Relaxed structures from a DFT study of interstitial H near the interface of monoclinic HfO2(001) on amorphous SiO2

They can include metastable forms and reference structures, such as a clean host or a free molecule. Learned potentials proposed many of the starting structures, and made any amorphous part.

A periodic cell (HHf50O178Si39, net moment 1 μB), relaxed in r2SCAN:
268
Lattice="11.4649 0 0 0.1224 11.5557 0 0 0 26.6217" pbc="T T T"
O 10.544 1.823 0.137
O 0.558 4.142 0.105
O 2.862 8.637 0.083
O 7.943 8.817 0.106
O 3.459 11.305 0.092
O 1.142 6.728 0.166
O 6.098 4.183 0.293
O 2.744 2.273 0.44
O 9.637 5.261 0.478
O 0.565 9.304 0.513
O 7.445 0.258 0.605
Hf 5.685 11.414 0.694
O 5.442 7.014 0.777
Hf 3.532 6.785 0.978
Hf 9.981 9.058 1.002
Hf 7.699 4.48 1.248
Hf 9.139 0.799 1.401
Hf 0.828 2.218 1.355
Hf 4.688 3.177 1.379
Hf 0.126 5.604 1.622
Hf 2.411 10.093 1.564
O 3.584 4.891 1.741
Hf 6.812 7.996 1.696
O 1.172 0.266 1.766
O 8.247 2.682 1.78
O 5.864 9.742 1.899
O 10.584 7.358 1.967
O 5.449 1.452 2.355
O 10.118 10.673 2.386
O 7.742 6.166 2.451
O 0.886 3.864 2.587
O 3.311 8.358 2.563
O 10.632 1.737 2.726
O 8.598 8.675 2.733
O 6.268 4.024 2.82
O 1.697 6.317 2.795
O 3.857 10.968 2.786
O 3.482 2.836 3.203
O 10.302 5.133 3.236
O 8.108 0.546 3.273
O 1.248 9.736 3.274
O 5.89 7.585 3.508
Hf 0.236 0.066 3.639
Hf 7.145 2.291 3.681
Hf 2.602 4.628 3.705
Hf 9.482 6.974 3.719
Hf 4.844 9.363 3.762
Hf 3.972 1.056 4.042
Hf 10.874 3.325 4.144
Hf 1.775 7.959 4.132
Hf 8.675 10.316 4.101
Hf 6.312 5.688 4.182
O 1.98 0.719 4.475
O 8.844 3.041 4.5
O 4.318 5.389 4.475
O 11.225 7.574 4.544
O 6.661 10.028 4.47
O 5.87 1.321 5.035
O 10.554 10.577 5.042
O 1.331 3.627 5.119
O 8.218 5.937 5.117
O 3.652 8.255 5.162
O 11.172 1.487 5.341
O 6.598 3.794 5.388
O 2.057 6.081 5.408
O 8.952 8.392 5.381
O 4.388 10.727 5.364
O 3.608 2.067 5.906
O 1.367 8.977 5.93
O 8.285 11.311 5.93
O 10.503 4.379 5.951
O 5.954 6.594 6.06
Hf 1.609 1.736 6.298
Hf 8.49 4.053 6.34
Hf 10.855 8.626 6.339
Hf 6.29 10.961 6.306
Hf 3.924 6.359 6.379
Hf 9.919 0.417 6.704
Hf 5.329 2.755 6.72
Hf 0.774 5.057 6.782
Hf 7.704 7.346 6.793
Hf 3.114 9.657 6.752
O 8.98 2.238 7.13
O 4.372 4.538 7.146
O 6.723 9.124 7.11
O 2.164 11.451 7.075
O 11.315 6.856 7.224
O 10.891 10.277 7.645
O 6.218 1.051 7.662
O 1.661 3.355 7.725
O 8.582 5.652 7.771
O 4.011 7.956 7.771
O 4.791 10.518 7.945
O 0.108 1.289 7.954
O 7.025 3.626 7.997
O 2.448 5.921 8.041
O 9.357 8.195 8.037
O 8.834 0.08 8.519
O 4.282 2.43 8.547
O 2.011 9.295 8.515
O 11.156 4.706 8.623
O 6.673 7.032 8.691
Hf 7.922 1.871 8.903
Hf 1.097 11.112 8.886
Hf 3.325 4.209 8.977
Hf 5.674 8.806 8.95
Hf 10.238 6.515 9.066
Hf 4.711 0.598 9.291
Hf 0.17 2.894 9.375
Hf 7.108 5.203 9.436
Hf 9.387 9.832 9.356
Hf 2.502 7.554 9.456
O 2.717 0.239 9.689
O 7.401 9.532 9.732
O 9.646 2.436 9.873
O 5.102 4.888 9.866
O 0.535 7.103 9.921
O 11.265 10.121 10.21
O 6.6 0.835 10.255
O 2.032 3.17 10.311
O 8.971 5.383 10.41
O 4.436 7.729 10.399
O 7.34 3.29 10.538
O 5.146 10.227 10.524
O 0.467 0.988 10.55
O 2.834 5.598 10.64
O 9.696 7.916 10.732
O 4.326 1.614 11.082
O 2.117 8.846 11.114
O 8.975 10.956 11.139
O 11.261 3.87 11.264
Hf 2.321 1.202 11.537
O 6.721 6.112 11.526
Hf 9.223 3.625 11.593
Hf 4.717 5.917 11.633
Hf 7.069 10.453 11.609
Hf 0.122 8.253 11.711
Hf 6.141 2.191 11.796
Hf 10.758 11.532 11.834
Hf 3.859 9.467 11.908
Hf 1.564 4.586 12.036
Hf 8.425 7.021 12.368
O 7.542 8.753 12.379
O 3.043 11.146 12.38
O 5.015 3.845 12.497
O 1.472 6.881 12.575
O 11.011 9.834 12.72
O 9.649 1.653 12.802
O 7.219 0.664 12.885
O 2.543 2.882 12.852
O 4.016 7.718 13.016
O 0.704 0.659 13.148
O 7.616 3.071 13.053
O 9.369 4.927 13.101
O 5.474 10.493 13.098
O 10.495 7.068 13.174
O 3.297 5.393 13.278
Si 4.002 3.086 13.546
O 4.781 1.581 13.619
Si 8.259 1.704 13.649
Si 2.724 6.885 13.596
O 0.494 4.78 13.669
Si 10.603 5.582 13.942
Si 5.039 0.032 14.249
O 1.609 9.822 14.27
O 8.086 6.916 14.355
Si 0.844 11.291 14.465
O 3.876 3.503 15.058
O 2.303 7.399 15.079
O 3.946 11 15.1
O 10.8 11.037 15.06
O 8.211 1.679 15.275
O 6.146 0.242 15.398
O 10.422 5.397 15.547
Si 1.602 8.792 15.536
O 8.95 9.13 15.528
O 1.542 0.418 15.71
Si 8.228 7.673 15.749
O 11.512 8.632 15.929
Si 10.347 9.777 15.986
Si 6.897 1.39 16.232
Si 2.907 11.113 16.315
O 6.002 2.744 16.428
O 6.763 7.862 16.388
Si 4.606 3.585 16.48
O 2.42 9.597 16.7
O 4.775 5.167 16.754
O 9.034 6.924 16.978
Si 10.257 5.876 17.077
O 3.538 2.979 17.523
O 10.231 10.313 17.492
O 3.425 0.319 17.578
O 0.153 6.592 17.59
O 4.571 7.723 17.64
O 7.216 0.795 17.703
Si 6.084 8.331 17.756
O 6.321 9.917 17.846
Si 4.205 6.159 17.905
O 2.627 5.996 18.113
O 10.013 4.706 18.224
Si 3.086 1.695 18.373
O 1.508 1.711 18.694
Si 7.037 11.088 18.704
Si 1.214 6.372 18.777
Si 10.066 10.577 19.06
O 4.989 5.67 19.234
O 6.665 7.711 19.157
O 10.75 0.364 19.442
O 8.47 10.684 19.368
O 3.982 1.741 19.701
Si 10.719 4.383 19.678
O 0.669 5.175 19.722
O 1.358 7.709 19.657
Si 0.389 1.466 19.842
O 10.754 9.371 19.908
O 5.951 11.384 19.863
O 11.014 2.832 19.98
Si 6.155 6.449 20.024
O 7.401 5.473 20.3
Si 0.734 8.921 20.496
O 1.819 10.134 20.456
Si 4.83 0.789 20.683
O 9.814 4.867 20.942
O 1.189 1.01 21.202
O 5.853 1.715 21.512
Si 8.332 5.023 21.537
O 5.481 6.837 21.459
Si 2.208 11.248 21.584
O 3.812 11.549 21.553
O 5.209 4.199 21.944
O 7.74 3.618 22.143
O 0.541 8.486 22.057
Si 6.238 3.014 22.365
Si 5.032 5.704 22.524
O 8.324 6.206 22.681
O 1.738 10.608 23.021
O 3.548 5.856 23.086
Si 0.742 9.362 23.409
O 6.007 5.812 23.815
O 6.045 2.511 23.898
O 10.77 9.86 23.926
Si 7.381 6.611 23.961
H 11.14 6.176 24.111
O 1.681 4.806 24.337
O 7.109 8.162 24.255
O 10.091 0.746 24.355
O 11.298 2.975 24.485
O 8.268 10.404 24.488
O 3.541 1.395 24.568
Si 3.24 5.214 24.552
O 1.282 8.382 24.585
O 10.746 5.532 24.726
Si 9.787 10.794 24.795
Si 4.788 2.423 24.895
O 4.079 3.873 24.889
Si 0.436 4.296 25.147
Si 11.131 1.562 25.255
O 8.135 5.991 25.267
Si 7.266 9.413 25.304
O 1.136 0.887 25.534
O 3.474 6.238 25.711
O 5.93 10.181 25.724
Si 9.607 6.264 25.842
Si 2.731 1.035 25.939
O 10.133 7.739 25.933
Si 1.363 8.221 26.198
O 5.215 1.842 26.362
O 9.965 10.766 26.408

A periodic cell (HHf50O178Si39, charge -1), relaxed in r2SCAN:
268
Lattice="11.4649 0 0 0.1224 11.5557 0 0 0 26.6217" pbc="T T T"
O 10.454 1.866 0.105
O 0.515 4.103 0.059
O 2.853 8.671 0.083
O 7.901 8.894 0.135
O 3.405 11.341 0.094
O 1.158 6.763 0.216
O 6.117 4.18 0.3
O 2.744 2.311 0.525
O 9.62 5.326 0.533
O 0.562 9.338 0.511
O 7.416 0.281 0.649
Hf 5.636 11.44 0.707
O 5.432 7.027 0.771
Hf 3.516 6.8 0.931
Hf 9.964 9.045 0.972
Hf 0.747 2.259 1.214
Hf 7.733 4.524 1.218
Hf 9.095 0.814 1.399
Hf 4.692 3.22 1.372
Hf 2.378 10.122 1.542
Hf 0.104 5.606 1.572
O 3.574 4.921 1.745
Hf 6.802 8.009 1.673
O 1.156 0.333 1.776
O 8.281 2.721 1.804
O 5.827 9.742 1.895
O 10.61 7.382 2.004
O 5.453 1.484 2.376
O 10.106 10.719 2.407
O 0.89 3.796 2.545
O 7.731 6.188 2.46
O 3.266 8.382 2.565
O 10.788 1.774 2.741
O 8.593 8.694 2.728
O 6.272 4.055 2.818
O 1.65 6.297 2.823
O 3.844 10.999 2.764
O 3.523 2.88 3.235
O 10.311 5.141 3.236
O 8.125 0.59 3.296
O 1.228 9.76 3.277
O 5.877 7.605 3.507
Hf 0.192 0.027 3.649
Hf 7.122 2.327 3.677
Hf 2.598 4.644 3.689
Hf 9.477 6.994 3.704
Hf 4.817 9.371 3.739
Hf 3.96 1.08 4.023
Hf 10.844 3.377 4.148
Hf 1.756 7.954 4.122
Hf 8.652 10.327 4.092
Hf 6.304 5.71 4.164
O 1.921 0.81 4.401
O 8.839 3.066 4.499
O 4.305 5.416 4.468
O 6.638 10.057 4.45
O 11.212 7.578 4.562
O 5.853 1.333 5.036
O 10.534 10.566 5.048
O 1.296 3.652 5.1
O 8.208 5.944 5.115
O 3.635 8.261 5.157
O 11.134 1.485 5.335
O 4.355 10.741 5.342
O 6.585 3.797 5.381
O 2.048 6.094 5.413
O 8.934 8.403 5.373
O 3.583 2.057 5.908
O 1.351 8.984 5.923
O 8.267 11.307 5.934
O 10.486 4.395 5.964
O 5.945 6.599 6.058
Hf 1.579 1.749 6.278
Hf 8.467 4.068 6.341
Hf 10.838 8.631 6.338
Hf 6.266 10.972 6.289
Hf 3.916 6.369 6.37
Hf 9.896 0.425 6.706
Hf 5.311 2.757 6.709
Hf 3.098 9.663 6.737
Hf 0.766 5.073 6.781
Hf 7.693 7.355 6.782
O 2.127 11.455 7.032
O 8.957 2.244 7.12
O 4.356 4.54 7.129
O 6.702 9.13 7.09
O 11.307 6.865 7.228
O 10.875 10.285 7.644
O 6.206 1.056 7.655
O 1.649 3.361 7.707
O 8.571 5.662 7.767
O 3.999 7.965 7.765
O 0.093 1.298 7.944
O 4.773 10.529 7.926
O 7.009 3.637 7.99
O 2.44 5.927 8.035
O 9.344 8.203 8.026
O 8.825 0.09 8.522
O 4.279 2.439 8.54
O 2.004 9.308 8.505
O 11.153 4.716 8.621
O 6.666 7.042 8.687
Hf 7.906 1.88 8.896
Hf 5.665 8.815 8.936
Hf 1.084 11.122 8.871
Hf 3.323 4.217 8.966
Hf 10.227 6.523 9.064
Hf 4.704 0.603 9.281
Hf 0.162 2.9 9.364
Hf 7.102 5.212 9.433
Hf 2.498 7.562 9.447
Hf 9.384 9.836 9.353
O 2.705 0.259 9.658
O 7.393 9.544 9.715
O 9.636 2.444 9.852
O 5.096 4.895 9.855
O 0.532 7.107 9.909
O 6.594 0.838 10.247
O 11.266 10.128 10.201
O 2.032 3.174 10.294
O 8.967 5.382 10.396
O 4.435 7.735 10.39
O 0.459 0.994 10.543
O 7.332 3.293 10.531
O 5.136 10.233 10.505
O 2.835 5.606 10.625
O 9.69 7.926 10.713
O 4.321 1.611 11.071
O 2.118 8.844 11.101
O 8.974 10.95 11.137
O 11.259 3.859 11.246
Hf 2.316 1.202 11.527
O 6.717 6.108 11.522
Hf 9.218 3.617 11.581
Hf 4.713 5.917 11.631
Hf 7.064 10.455 11.597
Hf 0.123 8.252 11.699
Hf 6.136 2.188 11.794
Hf 10.759 11.529 11.835
Hf 3.863 9.459 11.899
Hf 1.575 4.579 12.011
O 3.03 11.136 12.345
Hf 8.418 7.022 12.377
O 7.523 8.749 12.36
O 5.012 3.845 12.489
O 1.474 6.882 12.561
O 11.007 9.827 12.709
O 9.646 1.65 12.789
O 2.549 2.877 12.838
O 7.218 0.66 12.87
O 7.616 3.064 13.046
O 4.016 7.706 13.003
O 0.707 0.651 13.145
O 9.367 4.928 13.071
O 10.499 7.061 13.134
O 5.463 10.495 13.078
O 3.291 5.388 13.265
Si 4.003 3.083 13.546
O 4.792 1.58 13.604
Si 8.257 1.695 13.646
O 0.497 4.766 13.621
Si 2.718 6.881 13.59
Si 10.613 5.575 13.901
Si 5.043 0.029 14.241
O 1.603 9.817 14.267
O 8.108 6.91 14.352
Si 0.844 11.288 14.47
O 3.875 3.49 15.057
O 2.293 7.398 15.065
O 3.932 11.022 15.076
O 10.797 11.043 15.053
O 8.213 1.653 15.266
O 6.159 0.21 15.379
O 10.452 5.386 15.488
Si 1.606 8.793 15.545
O 8.965 9.124 15.463
O 1.539 0.408 15.716
Si 8.298 7.654 15.761
O 11.52 8.662 15.958
Si 10.332 9.786 15.986
Si 6.9 1.356 16.234
Si 2.917 11.115 16.316
O 6.002 2.707 16.399
Si 4.62 3.573 16.481
O 6.864 7.782 16.464
O 4.811 5.149 16.732
O 2.454 9.589 16.688
O 9.204 6.963 16.944
Si 10.383 5.858 17.03
O 3.558 2.969 17.525
O 0.334 6.513 17.486
O 10.137 10.316 17.48
O 3.436 0.324 17.569
O 7.209 0.754 17.696
O 4.702 7.671 17.742
Si 6.226 8.237 17.869
O 6.432 9.833 17.905
Si 4.361 6.098 17.982
O 10.126 4.654 18.098
O 2.785 5.984 18.223
Si 3.081 1.695 18.38
O 1.499 1.712 18.665
Si 7.047 11.069 18.738
Si 1.311 6.301 18.761
Si 10.052 10.568 19.063
O 5.244 5.528 19.198
O 6.829 7.601 19.239
O 10.777 0.334 19.398
O 8.477 10.73 19.435
Si 10.752 4.382 19.614
O 0.778 5.046 19.608
O 3.947 1.72 19.721
O 1.309 7.641 19.655
Si 0.373 1.47 19.816
O 5.907 11.371 19.836
O 10.975 2.811 19.948
O 10.729 9.333 19.866
Si 6.339 6.31 20.128
O 1.769 10.081 20.436
Si 0.69 8.86 20.482
O 7.505 5.363 20.574
Si 4.782 0.744 20.696
O 9.871 5.044 20.738
O 1.171 0.987 21.168
O 5.433 6.761 21.428
O 3.758 11.472 21.526
O 5.763 1.62 21.59
Si 2.151 11.204 21.555
Si 8.613 4.923 21.845
O 5.157 4.122 22.021
O 0.486 8.464 22.047
O 7.71 3.456 22.093
Si 6.236 2.952 22.366
Si 5.042 5.655 22.537
O 8.249 6.404 22.701
H 9.523 4.478 22.931
O 1.656 10.601 23.002
O 3.546 5.821 23.097
Si 0.69 9.327 23.395
O 6.034 2.46 23.928
O 5.985 5.811 23.851
Si 7.347 6.652 23.989
O 10.729 9.817 23.961
O 10.095 0.716 24.332
O 6.975 8.191 24.339
O 11.219 3.011 24.429
O 1.699 4.695 24.371
Si 3.217 5.187 24.549
O 8.235 10.427 24.512
O 3.491 1.446 24.593
O 1.292 8.414 24.591
O 10.733 5.57 24.807
Si 9.765 10.782 24.804
Si 4.781 2.439 24.902
O 4.107 3.896 24.99
Si 0.317 4.388 25.064
Si 11.054 1.637 25.203
O 8.093 6.065 25.344
Si 7.213 9.449 25.317
O 1.086 1.086 25.683
O 3.432 6.249 25.699
O 5.895 10.259 25.744
Si 9.643 6.245 25.774
Si 2.722 1.113 25.978
O 10.094 7.759 26.02
Si 1.351 8.242 26.187
O 5.171 1.838 26.389
O 9.939 10.795 26.427

A periodic cell (HHf50O178Si39, charge +1), relaxed in r2SCAN:
268
Lattice="11.4649 0 0 0.1224 11.5557 0 0 0 26.6217" pbc="T T T"
O 0.532 4.085 0.048
O 10.483 1.844 0.104
O 2.87 8.642 0.089
O 7.93 8.849 0.118
O 3.439 11.319 0.09
O 1.16 6.727 0.197
O 6.136 4.169 0.299
O 2.763 2.298 0.505
O 9.64 5.295 0.537
O 0.577 9.312 0.513
O 7.439 0.258 0.624
O 5.455 7.021 0.74
Hf 5.663 11.412 0.712
Hf 3.549 6.786 0.951
Hf 9.986 9.022 0.986
Hf 0.77 2.234 1.229
Hf 7.745 4.493 1.244
Hf 9.11 0.792 1.408
Hf 4.717 3.198 1.395
Hf 0.127 5.586 1.592
Hf 2.4 10.1 1.554
O 3.604 4.906 1.749
Hf 6.818 7.988 1.686
O 1.184 0.316 1.776
O 8.299 2.691 1.81
O 5.855 9.729 1.895
O 10.624 7.357 2.002
O 5.465 1.449 2.364
O 10.122 10.691 2.399
O 0.906 3.774 2.545
O 7.741 6.165 2.466
O 3.287 8.353 2.564
O 10.805 1.748 2.744
O 8.608 8.669 2.728
O 6.286 4.022 2.824
O 1.67 6.276 2.823
O 3.858 10.97 2.771
O 3.536 2.857 3.232
O 10.324 5.12 3.239
O 8.133 0.56 3.288
O 1.244 9.739 3.274
O 5.877 7.578 3.495
Hf 0.207 0.005 3.659
Hf 7.138 2.298 3.694
Hf 2.613 4.623 3.704
Hf 9.49 6.972 3.718
Hf 4.832 9.352 3.752
Hf 3.967 1.057 4.033
Hf 1.768 7.935 4.133
Hf 8.662 10.303 4.103
Hf 10.854 3.355 4.161
Hf 6.313 5.688 4.181
O 1.932 0.788 4.41
O 8.85 3.04 4.51
O 4.317 5.39 4.48
O 6.65 10.027 4.463
O 11.223 7.559 4.566
O 5.861 1.316 5.038
O 10.544 10.553 5.048
O 1.306 3.638 5.103
O 8.218 5.93 5.123
O 3.645 8.249 5.161
O 11.146 1.47 5.342
O 4.367 10.728 5.349
O 6.596 3.783 5.391
O 2.059 6.08 5.42
O 8.946 8.388 5.38
O 3.591 2.048 5.908
O 1.359 8.974 5.923
O 8.275 11.302 5.931
O 10.494 4.382 5.968
O 5.953 6.593 6.059
Hf 1.588 1.738 6.29
Hf 10.848 8.62 6.347
Hf 6.276 10.96 6.301
Hf 8.476 4.056 6.354
Hf 3.924 6.357 6.383
Hf 9.901 0.417 6.713
Hf 5.314 2.748 6.721
Hf 3.104 9.653 6.746
Hf 0.771 5.063 6.791
Hf 7.699 7.346 6.795
O 2.136 11.446 7.045
O 8.968 2.237 7.138
O 4.364 4.533 7.146
O 6.714 9.123 7.108
O 11.313 6.855 7.239
O 10.877 10.277 7.648
O 6.209 1.048 7.662
O 1.65 3.352 7.717
O 8.574 5.651 7.781
O 4.002 7.955 7.773
O 4.779 10.519 7.936
O 0.097 1.29 7.955
O 7.013 3.626 8.002
O 2.442 5.917 8.048
O 9.349 8.191 8.042
O 8.822 0.08 8.525
O 4.274 2.428 8.548
O 2.001 9.296 8.51
O 11.151 4.706 8.632
O 6.662 7.031 8.692
Hf 7.909 1.872 8.908
Hf 5.664 8.805 8.947
Hf 1.085 11.11 8.88
Hf 3.319 4.206 8.979
Hf 10.23 6.513 9.074
Hf 4.704 0.594 9.289
Hf 0.158 2.891 9.375
Hf 7.099 5.203 9.44
Hf 9.377 9.832 9.357
Hf 2.492 7.554 9.455
O 2.707 0.241 9.677
O 7.392 9.525 9.737
O 9.635 2.436 9.881
O 5.093 4.888 9.872
O 0.527 7.105 9.925
O 11.257 10.119 10.21
O 6.591 0.834 10.259
O 2.021 3.17 10.31
O 8.96 5.385 10.423
O 4.426 7.728 10.403
O 0.459 0.986 10.549
O 7.331 3.291 10.544
O 5.136 10.227 10.519
O 2.825 5.596 10.645
O 9.686 7.914 10.742
O 4.317 1.612 11.083
O 2.108 8.848 11.111
O 8.965 10.955 11.142
O 11.251 3.87 11.27
Hf 2.314 1.199 11.531
O 6.712 6.118 11.536
Hf 9.214 3.625 11.597
Hf 4.708 5.918 11.635
Hf 7.06 10.451 11.607
Hf 0.117 8.26 11.708
Hf 6.131 2.191 11.797
Hf 10.748 11.535 11.831
Hf 3.85 9.464 11.904
Hf 1.558 4.582 12.029
Hf 8.419 7.027 12.367
O 7.538 8.755 12.391
O 3.029 11.143 12.378
O 5.005 3.843 12.505
O 1.46 6.885 12.576
O 11.005 9.84 12.723
O 9.64 1.65 12.807
O 7.205 0.662 12.89
O 2.532 2.88 12.85
O 4 7.725 13.028
O 7.607 3.07 13.058
O 9.36 4.927 13.116
O 5.464 10.489 13.094
O 0.694 0.664 13.151
O 10.49 7.073 13.183
O 3.287 5.394 13.283
Si 3.989 3.081 13.545
O 4.769 1.578 13.626
Si 8.248 1.7 13.65
Si 2.71 6.884 13.596
O 0.495 4.78 13.675
Si 10.605 5.585 13.928
Si 5.029 0.026 14.244
O 1.591 9.82 14.271
O 8.096 6.93 14.375
Si 0.832 11.294 14.461
O 3.857 3.496 15.062
O 2.276 7.389 15.086
O 3.935 10.991 15.096
O 10.79 11.037 15.064
O 8.2 1.672 15.279
O 6.132 0.228 15.403
Si 1.589 8.792 15.53
O 10.444 5.4 15.553
O 8.937 9.144 15.595
O 1.531 0.407 15.717
Si 8.218 7.683 15.766
O 11.503 8.636 15.964
Si 10.345 9.796 16.01
Si 6.886 1.375 16.23
Si 2.9 11.101 16.309
O 5.989 2.73 16.433
O 6.758 7.839 16.423
Si 4.593 3.563 16.477
O 2.415 9.583 16.701
O 4.764 5.148 16.763
O 9.032 6.92 17.002
Si 10.25 5.887 17.056
O 3.527 2.969 17.533
O 10.264 10.366 17.51
O 3.42 0.301 17.578
O 0.148 6.58 17.627
O 7.205 0.789 17.708
O 4.565 7.707 17.668
Si 6.081 8.325 17.785
Si 4.242 6.138 17.922
O 6.315 9.909 17.865
O 10.062 4.713 18.236
O 2.644 5.974 18.169
Si 3.092 1.673 18.375
O 1.509 1.699 18.705
Si 1.268 6.511 18.729
Si 7.027 11.089 18.714
Si 10.062 10.615 19.073
O 6.653 7.706 19.189
O 5.005 5.648 19.255
O 8.467 10.692 19.373
O 10.72 0.416 19.493
O 3.972 1.726 19.711
Si 10.606 4.352 19.707
O 1.39 7.771 19.673
O 0.641 5.282 19.816
Si 0.415 1.46 19.871
O 10.774 9.41 19.908
O 5.944 11.378 19.877
O 11.101 2.883 20.019
Si 6.152 6.446 20.066
O 7.41 5.48 20.338
Si 0.746 8.996 20.523
O 1.834 10.195 20.47
Si 4.838 0.794 20.702
H 1.056 5.253 20.695
O 9.793 4.881 20.975
O 1.206 1.047 21.238
O 5.871 1.732 21.5
O 5.459 6.83 21.486
O 3.703 0.02 21.601
Si 8.301 5.042 21.611
Si 2.223 11.281 21.636
O 5.231 4.207 21.973
O 0.574 8.504 22.054
O 7.753 3.61 22.173
Si 6.245 3.009 22.39
Si 5.025 5.704 22.573
O 8.284 6.217 22.732
O 1.717 10.629 23.048
O 3.518 5.821 23.078
Si 0.744 9.351 23.436
O 6.043 2.482 23.908
O 5.983 5.829 23.866
O 10.762 9.82 23.941
Si 7.364 6.62 24.04
O 10.111 0.704 24.327
O 1.668 4.713 24.327
O 7.075 8.177 24.279
O 11.24 2.978 24.409
O 8.263 10.409 24.497
O 3.516 1.425 24.585
Si 3.188 5.182 24.555
O 1.328 8.402 24.597
O 10.671 5.486 24.752
Si 9.789 10.769 24.807
Si 4.785 2.431 24.909
O 4.106 3.888 24.901
Si 0.311 4.359 25.069
Si 11.081 1.606 25.209
O 8.117 6.027 25.346
Si 7.252 9.43 25.317
O 1.113 1.048 25.659
O 3.438 6.231 25.694
O 5.921 10.215 25.729
Si 9.672 6.215 25.794
Si 2.744 1.085 25.979
O 10.127 7.726 25.999
Si 1.369 8.214 26.203
O 5.199 1.839 26.375
O 9.966 10.767 26.42
